Relaxed structures from a DFT study of perovskite BaZrO3; (110) film at 0% biaxial strain

They can include metastable forms, forms that only their symmetry keeps from distorting, and reference structures, such as a clean host or a free molecule. Many lattices were held, and may come from another functional. Learned potentials proposed many of the starting structures, and made any amorphous part.

A crystal, started in the perovskite structure (BaZrO3), relaxed in PBEsol while clamped as a (110) film:
{"group": "P-1", "cell": {"a": 5.903, "b": 5.903, "c": 5.909, "alpha": 119.88, "beta": 119.89, "gamma": 90.11}, "sites": [["Ba", "2i", 0.2498, 0.25, 0.9999], ["O", "2i", 0.2283, 0.7743, 0.5026], ["O", "2i", 0.2476, 0.7497, 0], ["O", "2i", 0.2739, 0.2739, 0.502], ["Zr", "1f", 0.5, 0, 0.5], ["Zr", "1g", 0, 0.5, 0.5]]}

A crystal, started in the perovskite structure (BaZrO3), relaxed in r2SCAN+rVV10 while clamped as a (110) film:
{"group": "P-1", "cell": {"a": 5.93, "b": 5.93, "c": 5.931, "alpha": 119.97, "beta": 119.97, "gamma": 90.02}, "sites": [["Ba", "2i", 0.25, 0.25, 0], ["O", "2i", 0.2401, 0.7611, 0.5013], ["O", "2i", 0.2489, 0.7499, 0], ["O", "2i", 0.261, 0.261, 0.501], ["Zr", "1f", 0.5, 0, 0.5], ["Zr", "1g", 0, 0.5, 0.5]]}

A crystal, started in the perovskite structure (BaZrO3), relaxed in LDA while clamped as a (110) film:
{"group": "C2/m", "cell": {"a": 8.27, "b": 8.292, "c": 5.863, "beta": 134.79}, "sites": [["Ba", "4i", 0.2498, 0, 0.9998], ["O", "4g", 0, 0.2486, 0], ["O", "4h", 0, 0.2234, 0.5], ["O", "4i", 0.2222, 0.5, 0.4973], ["Zr", "4f", 0.25, 0.25, 0.5]]}
